Relaxed point defects in Zr4SiFe7 (R-3m)

Each is one defect in a periodic cell, named by the atoms that it adds and removes. Nearby atoms may have rearranged, and its site needn't be the most stable one. Unless it was free, the lattice is the bulk crystal's, which may come from another functional.

One Zr vacancy (Fe28Si4Zr15, net moment 48.6 μB), relaxed in r2SCAN:
47
Lattice="10.0156 0 0 -5.0078 8.6738 0 5.0078 -2.8913 8.2016" pbc="T T T"
Si 10.016 0 0.015
Zr 2.754 1.59 0.423
Zr 7.262 1.59 0.423
Zr 5.008 5.494 0.423
Zr 0 5.783 0.53
Fe 1.253 -0.724 2.052
Fe 3.753 -0.723 2.072
Fe 6.262 -0.723 2.072
Fe 8.762 -0.724 2.052
Fe 0 1.447 2.052
Fe 5.008 1.439 2.101
Fe 1.251 3.612 2.072
Fe 3.75 3.617 2.101
Fe 6.266 3.617 2.101
Fe 8.765 3.612 2.072
Fe 2.505 5.785 2.072
Fe 7.51 5.785 2.072
Zr 2.479 1.431 3.545
Zr 7.537 1.431 3.545
Zr 5.008 5.811 3.545
Zr 0 5.783 3.593
Fe 7.511 -1.446 4.109
Fe 12.52 -1.446 4.109
Fe 5.008 2.891 4.091
Fe 10.016 2.892 4.109
Zr 5.008 0 4.63
Zr 2.504 4.337 4.63
Zr 7.511 4.337 4.63
Zr 10.016 0 4.853
Fe 3.751 -2.166 6.145
Fe 6.264 -2.166 6.145
Fe 2.53 0.016 6.124
Fe 7.485 0.016 6.124
Fe 1.279 2.184 6.124
Fe 3.772 2.178 6.128
Fe 6.244 2.178 6.128
Fe 8.737 2.184 6.124
Fe 0 4.332 6.145
Fe 5.008 4.319 6.128
Fe 3.756 6.474 6.124
Fe 6.259 6.474 6.124
Zr 5.008 -0.029 7.713
Zr 2.478 4.352 7.713
Zr 7.537 4.352 7.713
Si 2.57 1.484 8.19
Si 7.446 1.484 8.19
Si 5.008 5.706 8.19

One Fe vacancy (Fe27Si4Zr16, net moment 44.4 μB), relaxed in r2SCAN:
47
Lattice="10.0156 0 0 -5.0078 8.6738 0 5.0078 -2.8913 8.2016" pbc="T T T"
Si 0 0 0
Si 5.008 0 0
Si -2.504 4.337 0
Si 2.504 4.337 0
Zr 2.504 1.446 0.533
Zr 7.511 1.446 0.533
Zr 0 5.783 0.478
Zr 5.008 5.782 0.533
Fe 8.758 -0.726 2.065
Fe 11.273 -0.726 2.065
Fe 5.008 1.441 2.105
Fe 10.016 1.452 2.065
Fe -1.244 3.611 2.057
Fe 1.244 3.611 2.057
Fe 3.752 3.616 2.105
Fe 6.264 3.616 2.105
Fe -2.502 5.791 2.057
Fe 2.502 5.791 2.057
Fe -1.258 7.946 2.057
Fe 1.258 7.946 2.057
Zr 2.483 1.433 3.586
Zr 7.533 1.433 3.586
Zr 0 5.783 3.557
Zr 5.008 5.807 3.586
Fe 2.504 -1.446 4.101
Fe 7.512 -1.446 4.101
Fe 0 2.891 4.101
Zr 5.008 -0.025 4.616
Zr 10.016 0 4.645
Zr 2.483 4.349 4.616
Zr 7.533 4.349 4.616
Fe 8.757 -2.163 6.144
Fe 11.274 -2.163 6.144
Fe 7.513 -0.008 6.144
Fe 12.518 -0.008 6.144
Fe 3.752 2.166 6.097
Fe 6.264 2.166 6.097
Fe 8.771 2.171 6.144
Fe 11.26 2.171 6.144
Fe 0 4.33 6.137
Fe 5.008 4.342 6.097
Fe -1.258 6.509 6.137
Fe 1.258 6.509 6.137
Zr 5.008 0 7.669
Zr 10.016 0 7.723
Zr 2.504 4.337 7.669
Zr 7.511 4.337 7.669

One Si vacancy (Fe28Si3Zr16, net moment 46 μB), relaxed in r2SCAN:
47
Lattice="10.0156 0 0 -5.0078 8.6738 0 5.0078 -2.8913 8.2016" pbc="T T T"
Si 5.008 0 0
Si -2.504 4.337 0
Si 2.504 4.337 0
Zr 2.52 1.455 0.509
Zr 7.495 1.455 0.509
Zr 0 5.783 0.53
Zr 5.008 5.764 0.509
Fe 8.777 -0.715 2.034
Fe 11.254 -0.715 2.034
Fe 10.016 1.43 2.034
Fe 3.75 -0.726 2.067
Fe 6.266 -0.726 2.067
Fe 5.008 1.448 2.062
Fe 1.246 3.611 2.067
Fe 3.758 3.613 2.062
Fe 6.258 3.613 2.062
Fe 8.77 3.611 2.067
Fe 2.504 5.789 2.067
Fe 7.512 5.789 2.067
Zr 2.51 1.449 3.568
Zr 7.505 1.449 3.568
Zr 0 5.783 3.595
Zr 5.008 5.775 3.568
Fe 2.504 -1.446 4.101
Fe 7.512 -1.446 4.101
Fe 0 2.891 4.101
Fe 5.008 2.891 4.101
Zr 5.008 0.007 4.633
Zr 10.016 0 4.606
Zr 2.51 4.333 4.633
Zr 7.505 4.333 4.633
Fe 2.504 -0.007 6.134
Fe 7.512 -0.007 6.134
Fe 1.246 2.172 6.134
Fe 3.758 2.169 6.14
Fe 6.258 2.169 6.14
Fe 8.77 2.172 6.134
Fe 5.008 4.335 6.14
Fe 3.75 6.509 6.134
Fe 6.266 6.509 6.134
Fe 0 4.353 6.168
Fe -1.238 6.497 6.168
Fe 1.238 6.497 6.168
Zr 5.008 0.019 7.693
Zr 10.016 0 7.672
Zr 2.52 4.327 7.693
Zr 7.495 4.327 7.693
